Relaxed surfaces of NiMg3Ti4N8 (R-3m)

Miller indices refer to the conventional cell with roughly a = 6.0 Å, c = 14.8 Å. A slab's termination, or an adsorbate's site, needn't be the most stable one. Unless it was free, the lattice is the bulk crystal's, which may come from another functional.

A (01-12) slab with H added as an adsorbate (1 H, 18 Mg, 48 N, 6 Ni and 24 Ti atoms, net moment 1 μB), relaxed in r2SCAN with the first 48 atoms held:
97
Lattice="6.0306 0 0 0 12.0133 0 0 0 25.4504" pbc="T T F"
Mg 3.12 0.021 6.077
N 4.707 1.51 6.096
N 4.706 4.515 6.099
Mg 3.12 6.028 6.077
N 4.707 7.517 6.096
N 4.706 10.521 6.099
N 1.512 1.531 6.219
N 1.513 4.529 6.216
N 1.512 7.537 6.219
N 1.513 10.535 6.216
Ni 3.154 3.03 6.28
Ti 6.025 2.966 6.262
Ti 0.026 5.963 6.263
Ni 3.154 9.037 6.28
Ti 6.025 8.972 6.262
Ti 0.026 11.97 6.263
Ti 1.634 1.512 8.21
N 0.134 2.989 8.199
Ti 1.638 4.526 8.214
N 0.142 5.992 8.209
Ti 1.634 7.519 8.21
N 0.134 8.995 8.199
Ti 1.638 10.533 8.214
N 0.142 11.999 8.209
Mg 4.601 1.483 8.302
N 3.026 3.002 8.341
Mg 4.602 4.509 8.303
N 3.011 6.005 8.328
Mg 4.601 7.489 8.302
N 3.026 9.009 8.341
Mg 4.602 10.515 8.303
N 3.011 12.012 8.328
Ni 0.048 0 10.409
Ti 3.063 0 10.409
N 1.632 1.502 10.356
Mg 0.048 3.003 10.409
Ti 3.063 3.003 10.409
N 1.632 4.505 10.356
Ni 0.048 6.007 10.409
Ti 3.063 6.007 10.409
N 1.632 7.509 10.356
Mg 0.048 9.01 10.409
Ti 3.063 9.01 10.409
N 1.632 10.511 10.356
N 4.494 1.502 10.463
N 4.494 4.505 10.463
N 4.494 7.509 10.463
N 4.494 10.511 10.463
N 3.124 3.003 12.429
N 3.133 0.002 12.479
Mg 1.525 1.505 12.539
Ti 4.548 1.529 12.523
Mg 1.525 4.502 12.539
Ti 4.547 4.478 12.524
N 3.133 6.004 12.479
Mg 1.549 7.514 12.544
Ti 4.579 7.506 12.505
N 3.141 9.011 12.482
Mg 1.548 10.506 12.544
Ti 4.576 10.514 12.506
N 6.002 -0.001 12.603
N 5.968 3.003 12.603
N 6 6.007 12.602
N 5.983 9.01 12.597
Ni 3.076 3.004 14.497
Mg 3.048 0.01 14.649
N 4.616 1.494 14.646
N 4.616 4.513 14.646
Mg 3.048 5.998 14.65
N 4.631 7.495 14.624
N 4.631 10.526 14.624
Ti 5.983 0.017 14.664
Ti 5.984 5.989 14.666
N 1.484 7.519 14.725
Ni 3.071 9.01 14.679
Ti 5.973 9.009 14.714
N 1.484 10.503 14.724
N 1.486 1.517 14.76
Ti 5.96 3.003 14.769
N 1.485 4.492 14.76
Ti 1.612 7.527 16.637
Ti 1.611 10.498 16.637
Ti 1.538 1.436 16.675
N 0.103 3.003 16.726
Ti 1.539 4.574 16.675
N 0.114 9.009 16.714
N 0.13 0.018 16.762
N 2.929 0.002 16.838
N 0.129 5.989 16.761
N 2.929 6.005 16.839
Mg 4.531 7.501 16.832
Mg 4.532 10.519 16.832
Mg 4.494 1.509 16.875
Mg 4.494 4.497 16.876
N 2.955 9.01 16.877
N 2.953 3.004 17.417
H 2.864 3.003 18.442

A (01-12) slab with H added as an adsorbate (1 H, 18 Mg, 48 N, 6 Ni and 24 Ti atoms, net moment 0.2 μB), relaxed in r2SCAN with the first 48 atoms held:
97
Lattice="6.0306 0 0 0 12.0133 0 0 0 25.4504" pbc="T T F"
N 2.923 0 6.102
Mg 4.516 1.502 6.114
N 2.941 3.003 6.076
Mg 4.516 4.504 6.114
N 2.923 6.006 6.102
Mg 4.516 7.509 6.114
N 2.941 9.01 6.076
Mg 4.516 10.51 6.114
N 0.105 -0.001 6.231
N 0.103 3.003 6.233
N 0.105 6.006 6.231
N 0.103 9.009 6.233
Ti 1.598 1.507 6.301
Ti 1.599 4.503 6.3
Ti 1.598 7.513 6.301
Ti 1.599 10.509 6.3
Ti 5.998 -0.001 8.239
N 1.474 1.506 8.222
Ti 5.971 3.003 8.233
N 1.474 4.501 8.222
Ti 5.998 6.006 8.239
N 1.474 7.513 8.222
Ti 5.971 9.01 8.233
N 1.474 10.508 8.222
Mg 3.046 0 8.299
N 4.619 1.497 8.33
Ni 3.053 3.003 8.273
N 4.619 4.51 8.329
Mg 3.046 6.007 8.299
N 4.619 7.503 8.33
Ni 3.053 9.01 8.273
N 4.619 10.517 8.329
N 5.99 0 10.359
Mg 1.544 1.502 10.413
Ti 4.559 1.502 10.413
N 5.985 3.003 10.356
Mg 1.544 4.505 10.413
Ti 4.559 4.505 10.413
N 5.99 6.007 10.359
Mg 1.544 7.508 10.413
Ti 4.559 7.508 10.413
N 5.985 9.01 10.356
Mg 1.544 10.512 10.413
Ti 4.559 10.512 10.413
N 3.133 0 10.47
N 3.128 3.003 10.467
N 3.133 6.007 10.47
N 3.128 9.01 10.467
Ti 3.041 0.018 12.505
N 4.492 1.499 12.483
Mg 0.057 2.995 12.538
Ti 3.07 3 12.509
N 4.5 4.502 12.478
Ni 0.05 6.002 12.515
Ti 3.048 6.029 12.518
N 4.5 7.504 12.494
Mg 0.061 9.002 12.544
Ti 3.074 9.008 12.526
N 4.5 10.508 12.48
Ni 0.046 12.011 12.513
N 1.636 1.499 12.59
N 1.625 4.51 12.615
N 1.632 7.498 12.605
N 1.623 10.515 12.608
Mg 4.586 1.49 14.633
N 3.016 3.015 14.605
Mg 4.597 4.518 14.636
N 3.02 6.013 14.638
N 3.021 9.014 14.595
Mg 4.594 10.523 14.645
N 3.006 12.008 14.625
N 0.134 0.01 14.723
Ti 1.623 1.502 14.734
N 0.131 2.998 14.738
Ti 1.64 4.492 14.658
Ti 1.651 7.507 14.747
Mg 4.592 7.508 14.677
Ti 1.646 10.544 14.657
N 0.126 6.01 14.763
N 0.129 9.013 14.773
Ti 0.008 0.01 16.669
N 1.498 1.512 16.729
Ni 3.146 3.008 16.675
Ti 6.013 2.973 16.677
Ti 0.132 5.889 16.676
N 1.48 7.503 16.747
Ti 0.122 9.108 16.677
Ni 3.071 9.064 16.662
N 4.692 1.506 16.844
N 1.508 4.507 16.757
Mg 3.117 5.967 16.843
N 1.498 10.521 16.764
Mg 3.111 0.001 16.867
N 4.717 4.503 16.854
N 4.719 10.52 16.855
N 4.622 7.532 17.011
H 4.55 7.636 18.03

A (01-12) slab (18 Mg, 48 N, 6 Ni and 24 Ti atoms), relaxed in r2SCAN with the first 48 atoms held:
96
Lattice="6.0306 0 0 0 12.0133 0 0 0 25.4504" pbc="T T F"
Mg 3.12 0.021 6.077
N 4.707 1.51 6.096
N 4.706 4.515 6.099
Mg 3.12 6.028 6.077
N 4.707 7.517 6.096
N 4.706 10.521 6.099
N 1.512 1.531 6.219
N 1.513 4.529 6.216
N 1.512 7.537 6.219
N 1.513 10.535 6.216
Ni 3.154 3.03 6.28
Ti 6.025 2.966 6.262
Ti 0.026 5.963 6.263
Ni 3.154 9.037 6.28
Ti 6.025 8.972 6.262
Ti 0.026 11.97 6.263
Ti 1.634 1.512 8.21
N 0.134 2.989 8.199
Ti 1.638 4.526 8.214
N 0.142 5.992 8.209
Ti 1.634 7.519 8.21
N 0.134 8.995 8.199
Ti 1.638 10.533 8.214
N 0.142 11.999 8.209
Mg 4.601 1.483 8.302
N 3.026 3.002 8.341
Mg 4.602 4.509 8.303
N 3.011 6.005 8.328
Mg 4.601 7.489 8.302
N 3.026 9.009 8.341
Mg 4.602 10.515 8.303
N 3.011 12.012 8.328
Ni 0.048 0 10.409
Ti 3.063 0 10.409
N 1.632 1.502 10.356
Mg 0.048 3.003 10.409
Ti 3.063 3.003 10.409
N 1.632 4.505 10.356
Ni 0.048 6.007 10.409
Ti 3.063 6.007 10.409
N 1.632 7.509 10.356
Mg 0.048 9.01 10.409
Ti 3.063 9.01 10.409
N 1.632 10.511 10.356
N 4.494 1.502 10.463
N 4.494 4.505 10.463
N 4.494 7.509 10.463
N 4.494 10.511 10.463
N 3.138 0.011 12.472
Mg 1.551 1.517 12.546
Ti 4.597 1.465 12.501
N 3.134 3.018 12.476
Mg 1.54 4.512 12.543
Ti 4.571 4.469 12.513
N 3.138 6.017 12.472
Mg 1.551 7.524 12.546
Ti 4.597 7.472 12.501
N 3.134 9.024 12.477
Mg 1.54 10.518 12.543
Ti 4.571 10.475 12.513
N 5.997 0.012 12.586
N 5.984 3.013 12.595
N 5.998 6.019 12.586
N 5.983 9.02 12.595
Mg 3.054 0.003 14.639
N 4.625 1.494 14.615
N 4.624 4.509 14.618
Mg 3.054 6.01 14.639
N 4.625 7.501 14.616
N 4.624 10.516 14.619
Ti 5.997 0.002 14.718
N 1.481 1.51 14.727
Ni 3.064 3.007 14.674
Ti 5.964 3.004 14.726
N 1.48 4.503 14.727
Ti 5.997 6.009 14.718
N 1.481 7.516 14.727
Ni 3.065 9.014 14.673
Ti 5.964 9.011 14.726
N 1.48 10.51 14.727
Ti 1.607 1.51 16.645
Ti 1.607 4.506 16.645
Ti 1.607 7.516 16.644
Ti 1.607 10.513 16.644
N 0.109 0.002 16.715
N 0.107 3.005 16.717
N 0.109 6.008 16.715
N 0.105 9.011 16.716
N 2.928 0.002 16.845
Mg 4.52 1.503 16.837
Mg 4.52 4.506 16.838
N 2.928 6.009 16.845
Mg 4.52 7.51 16.836
Mg 4.52 10.513 16.837
N 2.946 3.005 16.874
N 2.946 9.012 16.873

A (01-12) slab with OH added as an adsorbate (1 H, 18 Mg, 48 N, 6 Ni, 1 O and 24 Ti atoms, net moment 1 μB), relaxed in r2SCAN with the first 48 atoms held:
98
Lattice="6.0306 0 0 0 12.0133 0 0 0 25.4504" pbc="T T F"
Mg 3.12 0.021 6.077
N 4.707 1.51 6.096
N 4.706 4.515 6.099
Mg 3.12 6.028 6.077
N 4.707 7.517 6.096
N 4.706 10.521 6.099
N 1.512 1.531 6.219
N 1.513 4.529 6.216
N 1.512 7.537 6.219
N 1.513 10.535 6.216
Ni 3.154 3.03 6.28
Ti 6.025 2.966 6.262
Ti 0.026 5.963 6.263
Ni 3.154 9.037 6.28
Ti 6.025 8.972 6.262
Ti 0.026 11.97 6.263
Ti 1.634 1.512 8.21
N 0.134 2.989 8.199
Ti 1.638 4.526 8.214
N 0.142 5.992 8.209
Ti 1.634 7.519 8.21
N 0.134 8.995 8.199
Ti 1.638 10.533 8.214
N 0.142 11.999 8.209
Mg 4.601 1.483 8.302
N 3.026 3.002 8.341
Mg 4.602 4.509 8.303
N 3.011 6.005 8.328
Mg 4.601 7.489 8.302
N 3.026 9.009 8.341
Mg 4.602 10.515 8.303
N 3.011 12.012 8.328
Ni 0.048 0 10.409
Ti 3.063 0 10.409
N 1.632 1.502 10.356
Mg 0.048 3.003 10.409
Ti 3.063 3.003 10.409
N 1.632 4.505 10.356
Ni 0.048 6.007 10.409
Ti 3.063 6.007 10.409
N 1.632 7.509 10.356
Mg 0.048 9.01 10.409
Ti 3.063 9.01 10.409
N 1.632 10.511 10.356
N 4.494 1.502 10.463
N 4.494 4.505 10.463
N 4.494 7.509 10.463
N 4.494 10.511 10.463
N 3.139 0 12.476
Mg 1.539 1.498 12.544
Ti 4.589 1.492 12.514
N 3.128 2.997 12.54
Mg 1.56 4.5 12.535
Ti 4.633 4.485 12.542
N 3.139 6.022 12.461
Mg 1.536 7.513 12.534
Ti 4.543 7.513 12.485
N 3.131 8.998 12.471
Mg 1.55 10.508 12.541
Ti 4.593 10.536 12.527
N 5.984 0 12.572
N 5.982 3.005 12.571
N 6.008 6.005 12.584
N 5.985 9.018 12.598
N 4.599 1.521 14.629
Ni 3.068 2.981 14.644
N 4.656 4.529 14.583
Mg 3.062 5.994 14.62
N 4.626 7.495 14.613
N 4.617 10.498 14.606
Mg 3.044 0.009 14.675
N 1.428 1.47 14.711
N 1.57 4.414 14.708
Ti 5.972 6.072 14.672
N 1.485 7.477 14.707
Ni 3.055 8.986 14.658
Ti 5.954 9.058 14.685
N 1.474 10.481 14.723
Ti 0.05 0.062 14.755
Ti 0.005 2.958 14.764
N 2.989 2.994 16.632
Ti 1.612 4.45 16.602
Ti 1.594 7.436 16.626
N 0.083 3.092 16.703
N 0.123 6.04 16.683
N 0.116 9.026 16.718
Ti 1.6 10.393 16.652
N 0.089 12.006 16.717
Mg 4.524 1.509 16.829
Mg 4.546 4.545 16.773
N 2.941 6.001 16.838
Mg 4.524 7.526 16.831
Mg 4.525 10.517 16.83
N 2.958 9.006 16.851
N 2.935 11.997 16.86
Ti 1.593 1.347 16.993
O 1.552 1.67 18.835
H 1.005 2.374 19.19

A (01-12) slab with OH added as an adsorbate (1 H, 18 Mg, 48 N, 6 Ni, 1 O and 24 Ti atoms, net moment 1 μB), relaxed in r2SCAN with the first 48 atoms held:
98
Lattice="6.0306 0 0 0 12.0133 0 0 0 25.4504" pbc="T T F"
N 2.923 0 6.102
Mg 4.516 1.502 6.114
N 2.941 3.003 6.076
Mg 4.516 4.504 6.114
N 2.923 6.006 6.102
Mg 4.516 7.509 6.114
N 2.941 9.01 6.076
Mg 4.516 10.51 6.114
N 0.105 -0.001 6.231
N 0.103 3.003 6.233
N 0.105 6.006 6.231
N 0.103 9.009 6.233
Ti 1.598 1.507 6.301
Ti 1.599 4.503 6.3
Ti 1.598 7.513 6.301
Ti 1.599 10.509 6.3
Ti 5.998 -0.001 8.239
N 1.474 1.506 8.222
Ti 5.971 3.003 8.233
N 1.474 4.501 8.222
Ti 5.998 6.006 8.239
N 1.474 7.513 8.222
Ti 5.971 9.01 8.233
N 1.474 10.508 8.222
Mg 3.046 0 8.299
N 4.619 1.497 8.33
Ni 3.053 3.003 8.273
N 4.619 4.51 8.329
Mg 3.046 6.007 8.299
N 4.619 7.503 8.33
Ni 3.053 9.01 8.273
N 4.619 10.517 8.329
N 5.99 0 10.359
Mg 1.544 1.502 10.413
Ti 4.559 1.502 10.413
N 5.985 3.003 10.356
Mg 1.544 4.505 10.413
Ti 4.559 4.505 10.413
N 5.99 6.007 10.359
Mg 1.544 7.508 10.413
Ti 4.559 7.508 10.413
N 5.985 9.01 10.356
Mg 1.544 10.512 10.413
Ti 4.559 10.512 10.413
N 3.133 0 10.47
N 3.128 3.003 10.467
N 3.133 6.007 10.47
N 3.128 9.01 10.467
Ni 0.067 0.006 12.521
Ti 3.035 0 12.526
N 4.494 1.496 12.484
Mg 0.052 3.001 12.544
Ti 3.043 2.972 12.536
N 4.502 4.515 12.468
Ni 0.057 6.009 12.512
Ti 3.055 5.995 12.515
N 4.501 7.507 12.472
Mg 0.055 9.014 12.547
Ti 3.06 9.025 12.54
N 4.498 10.516 12.486
N 1.641 1.508 12.58
N 1.633 4.509 12.597
N 1.632 7.515 12.604
N 1.635 10.513 12.594
N 3.017 3.021 14.587
Mg 4.6 4.505 14.616
N 3.006 6.008 14.604
Mg 4.598 7.486 14.627
N 3.022 8.998 14.607
N 2.992 12.006 14.633
Mg 4.585 1.467 14.668
N 0.128 2.99 14.73
Ti 1.656 4.495 14.699
N 0.137 5.983 14.735
Ti 1.648 7.518 14.682
N 0.129 8.986 14.746
Mg 4.6 10.538 14.674
Ti 1.583 10.584 14.733
N 0.171 0.002 14.754
Ti 1.549 1.466 14.756
N 1.596 1.671 16.727
Ti 5.987 2.971 16.678
Ni 3.115 3.063 16.679
N 1.547 4.518 16.738
Ti 0.049 5.96 16.653
N 1.49 7.51 16.733
Ti 0.024 8.905 16.672
Ni 3.146 9.031 16.674
N 1.512 10.496 16.745
N 4.577 1.65 16.826
N 4.654 4.484 16.817
N 4.711 7.492 16.836
Mg 3.107 0.062 16.902
Mg 3.118 6.027 16.858
N 4.689 10.506 16.877
Ti 0.04 11.801 17.04
O 0.178 0.062 18.868
H 0.636 0.815 19.245

A (01-12) slab with OH added as an adsorbate (1 H, 18 Mg, 48 N, 6 Ni, 1 O and 24 Ti atoms, net moment 1 μB), relaxed in r2SCAN with the first 48 atoms held:
98
Lattice="6.0306 0 0 0 12.0133 0 0 0 25.4504" pbc="T T F"
Mg 3.12 0.021 6.077
N 4.707 1.51 6.096
N 4.706 4.515 6.099
Mg 3.12 6.028 6.077
N 4.707 7.517 6.096
N 4.706 10.521 6.099
N 1.512 1.531 6.219
N 1.513 4.529 6.216
N 1.512 7.537 6.219
N 1.513 10.535 6.216
Ni 3.154 3.03 6.28
Ti 6.025 2.966 6.262
Ti 0.026 5.963 6.263
Ni 3.154 9.037 6.28
Ti 6.025 8.972 6.262
Ti 0.026 11.97 6.263
Ti 1.634 1.512 8.21
N 0.134 2.989 8.199
Ti 1.638 4.526 8.214
N 0.142 5.992 8.209
Ti 1.634 7.519 8.21
N 0.134 8.995 8.199
Ti 1.638 10.533 8.214
N 0.142 11.999 8.209
Mg 4.601 1.483 8.302
N 3.026 3.002 8.341
Mg 4.602 4.509 8.303
N 3.011 6.005 8.328
Mg 4.601 7.489 8.302
N 3.026 9.009 8.341
Mg 4.602 10.515 8.303
N 3.011 12.012 8.328
Ni 0.048 0 10.409
Ti 3.063 0 10.409
N 1.632 1.502 10.356
Mg 0.048 3.003 10.409
Ti 3.063 3.003 10.409
N 1.632 4.505 10.356
Ni 0.048 6.007 10.409
Ti 3.063 6.007 10.409
N 1.632 7.509 10.356
Mg 0.048 9.01 10.409
Ti 3.063 9.01 10.409
N 1.632 10.511 10.356
N 4.494 1.502 10.463
N 4.494 4.505 10.463
N 4.494 7.509 10.463
N 4.494 10.511 10.463
N 3.14 0.009 12.466
Ti 4.586 1.501 12.503
N 3.137 3.005 12.48
Ti 4.582 4.5 12.504
N 3.14 5.998 12.466
Mg 1.543 7.507 12.538
Ti 4.611 7.492 12.507
N 3.119 9.012 12.525
Mg 1.541 10.516 12.538
Ti 4.607 10.522 12.507
N 5.992 0.005 12.579
Mg 1.546 1.506 12.551
N 5.984 3.004 12.597
Mg 1.544 4.503 12.551
N 5.992 6.003 12.578
N 5.98 9.011 12.577
Mg 3.069 -0.001 14.647
N 4.63 1.493 14.627
N 4.63 4.515 14.628
Mg 3.069 6.009 14.647
N 4.621 7.509 14.584
Ni 3.069 9.011 14.59
N 4.622 10.511 14.585
Ti 5.972 0.009 14.745
N 1.482 1.507 14.736
Ni 3.068 3.004 14.678
Ti 5.982 3.003 14.743
N 1.481 4.501 14.736
Ti 5.972 5.997 14.746
N 1.506 7.508 14.686
Ti 5.917 9.01 14.737
N 1.506 10.513 14.685
N 2.992 9.01 16.523
Ti 1.621 7.51 16.575
N 0.223 9.01 16.648
Ti 1.621 10.512 16.575
Ti 1.626 1.499 16.658
N 0.113 3.003 16.727
Ti 1.626 4.509 16.658
N 0.114 6.022 16.707
N 0.115 11.998 16.707
Mg 4.526 1.489 16.849
Mg 4.526 4.519 16.85
N 2.955 3.004 16.87
N 2.936 6.01 16.876
N 2.936 12.01 16.876
Mg 4.545 7.606 17.164
Mg 4.545 10.414 17.162
O 4.403 9.009 18.661
H 4.917 9.008 19.47

A (01-12) slab with OH added as an adsorbate (1 H, 18 Mg, 48 N, 6 Ni, 1 O and 24 Ti atoms, net moment 1 μB), relaxed in r2SCAN with the first 48 atoms held:
98
Lattice="6.0306 0 0 0 12.0133 0 0 0 25.4504" pbc="T T F"
N 2.923 0 6.102
Mg 4.516 1.502 6.114
N 2.941 3.003 6.076
Mg 4.516 4.504 6.114
N 2.923 6.006 6.102
Mg 4.516 7.509 6.114
N 2.941 9.01 6.076
Mg 4.516 10.51 6.114
N 0.105 -0.001 6.231
N 0.103 3.003 6.233
N 0.105 6.006 6.231
N 0.103 9.009 6.233
Ti 1.598 1.507 6.301
Ti 1.599 4.503 6.3
Ti 1.598 7.513 6.301
Ti 1.599 10.509 6.3
Ti 5.998 -0.001 8.239
N 1.474 1.506 8.222
Ti 5.971 3.003 8.233
N 1.474 4.501 8.222
Ti 5.998 6.006 8.239
N 1.474 7.513 8.222
Ti 5.971 9.01 8.233
N 1.474 10.508 8.222
Mg 3.046 0 8.299
N 4.619 1.497 8.33
Ni 3.053 3.003 8.273
N 4.619 4.51 8.329
Mg 3.046 6.007 8.299
N 4.619 7.503 8.33
Ni 3.053 9.01 8.273
N 4.619 10.517 8.329
N 5.99 0 10.359
Mg 1.544 1.502 10.413
Ti 4.559 1.502 10.413
N 5.985 3.003 10.356
Mg 1.544 4.505 10.413
Ti 4.559 4.505 10.413
N 5.99 6.007 10.359
Mg 1.544 7.508 10.413
Ti 4.559 7.508 10.413
N 5.985 9.01 10.356
Mg 1.544 10.512 10.413
Ti 4.559 10.512 10.413
N 3.133 0 10.47
N 3.128 3.003 10.467
N 3.133 6.007 10.47
N 3.128 9.01 10.467
Ti 3.031 0.014 12.538
N 4.495 1.494 12.494
Ti 3.029 2.971 12.544
N 4.499 4.517 12.472
Ni 0.056 6.005 12.517
Ti 3.083 6.001 12.505
N 4.503 7.496 12.467
Mg 0.052 9.018 12.546
Ti 3.058 9.052 12.535
N 4.499 10.514 12.488
Ni 0.064 12.008 12.523
N 1.632 1.506 12.577
Mg 0.046 2.993 12.553
N 1.629 4.5 12.605
N 1.631 7.51 12.605
N 1.637 10.503 12.586
N 2.984 -0.001 14.61
N 3.021 3.021 14.605
Mg 4.594 4.515 14.63
N 3 6.007 14.607
Ti 1.645 7.5 14.646
Mg 4.6 7.504 14.623
N 3.037 8.989 14.588
Mg 4.57 1.468 14.693
Ti 1.644 4.51 14.683
N 0.134 6.016 14.729
N 0.122 9.012 14.737
Mg 4.582 10.549 14.704
Ti 1.599 10.555 14.741
Ti 1.58 1.446 14.792
N 0.113 3.009 14.753
N 0.154 12.002 14.824
N 1.51 1.631 16.688
Ni 3.15 3.027 16.674
Ti 0.056 3.056 16.677
N 1.486 4.531 16.732
Ti 0.005 5.996 16.663
N 1.565 7.538 16.741
Ni 3.162 8.949 16.68
Ti 0.061 8.981 16.66
N 1.692 10.242 16.676
N 4.708 4.544 16.839
N 4.677 7.532 16.825
N 4.664 1.505 16.934
Mg 3.106 6.016 16.859
N 4.698 10.481 16.935
Ti 5.903 0.079 16.954
Mg 2.881 11.99 17.202
O 1.009 12.005 18.591
H 0.868 11.196 19.095

A (01-12) slab (18 Mg, 48 N, 6 Ni and 24 Ti atoms), relaxed in r2SCAN with the first 48 atoms held:
96
Lattice="6.0306 0 0 0 12.0133 0 0 0 25.4504" pbc="T T F"
N 2.923 0 6.102
Mg 4.516 1.502 6.114
N 2.941 3.003 6.076
Mg 4.516 4.504 6.114
N 2.923 6.006 6.102
Mg 4.516 7.509 6.114
N 2.941 9.01 6.076
Mg 4.516 10.51 6.114
N 0.105 -0.001 6.231
N 0.103 3.003 6.233
N 0.105 6.006 6.231
N 0.103 9.009 6.233
Ti 1.598 1.507 6.301
Ti 1.599 4.503 6.3
Ti 1.598 7.513 6.301
Ti 1.599 10.509 6.3
Ti 5.998 -0.001 8.239
N 1.474 1.506 8.222
Ti 5.971 3.003 8.233
N 1.474 4.501 8.222
Ti 5.998 6.006 8.239
N 1.474 7.513 8.222
Ti 5.971 9.01 8.233
N 1.474 10.508 8.222
Mg 3.046 0 8.299
N 4.619 1.497 8.33
Ni 3.053 3.003 8.273
N 4.619 4.51 8.329
Mg 3.046 6.007 8.299
N 4.619 7.503 8.33
Ni 3.053 9.01 8.273
N 4.619 10.517 8.329
N 5.99 0 10.359
Mg 1.544 1.502 10.413
Ti 4.559 1.502 10.413
N 5.985 3.003 10.356
Mg 1.544 4.505 10.413
Ti 4.559 4.505 10.413
N 5.99 6.007 10.359
Mg 1.544 7.508 10.413
Ti 4.559 7.508 10.413
N 5.985 9.01 10.356
Mg 1.544 10.512 10.413
Ti 4.559 10.512 10.413
N 3.133 0 10.47
N 3.128 3.003 10.467
N 3.133 6.007 10.47
N 3.128 9.01 10.467
Ni 0.058 0.001 12.512
N 4.5 1.503 12.476
Mg 0.064 3.004 12.548
Ti 3.059 2.999 12.521
N 4.501 4.506 12.475
Ni 0.058 6.008 12.512
Ti 3.016 6.005 12.52
N 4.5 7.509 12.476
Mg 0.064 9.011 12.547
Ti 3.059 9.006 12.521
N 4.5 10.512 12.475
Ti 3.017 12.011 12.52
N 1.638 1.504 12.594
N 1.638 4.508 12.595
N 1.638 7.51 12.594
N 1.638 10.515 12.595
Mg 4.603 1.481 14.631
N 3.026 3.002 14.606
Mg 4.602 4.514 14.629
N 3.008 6.005 14.62
Mg 4.603 7.487 14.63
N 3.026 9.008 14.605
Mg 4.603 10.52 14.629
N 3.008 12.012 14.62
N 0.136 2.992 14.75
Ti 1.646 4.524 14.749
N 0.144 5.995 14.74
Ti 1.645 10.531 14.749
N 0.144 12.002 14.74
Ti 1.643 1.512 14.753
Ti 1.643 7.518 14.754
N 0.135 8.999 14.75
N 1.513 1.523 16.731
Ni 3.16 3.023 16.665
Ti 6.017 2.977 16.682
N 1.513 4.523 16.733
Ti 0.021 5.976 16.681
N 1.512 7.53 16.732
Ni 3.159 9.03 16.665
Ti 6.016 8.983 16.682
N 1.513 10.53 16.733
Ti 0.022 11.983 16.681
N 4.707 1.506 16.848
N 4.705 4.511 16.847
N 4.706 7.513 16.848
N 4.706 10.518 16.846
Mg 3.123 0.014 16.871
Mg 3.122 6.021 16.872
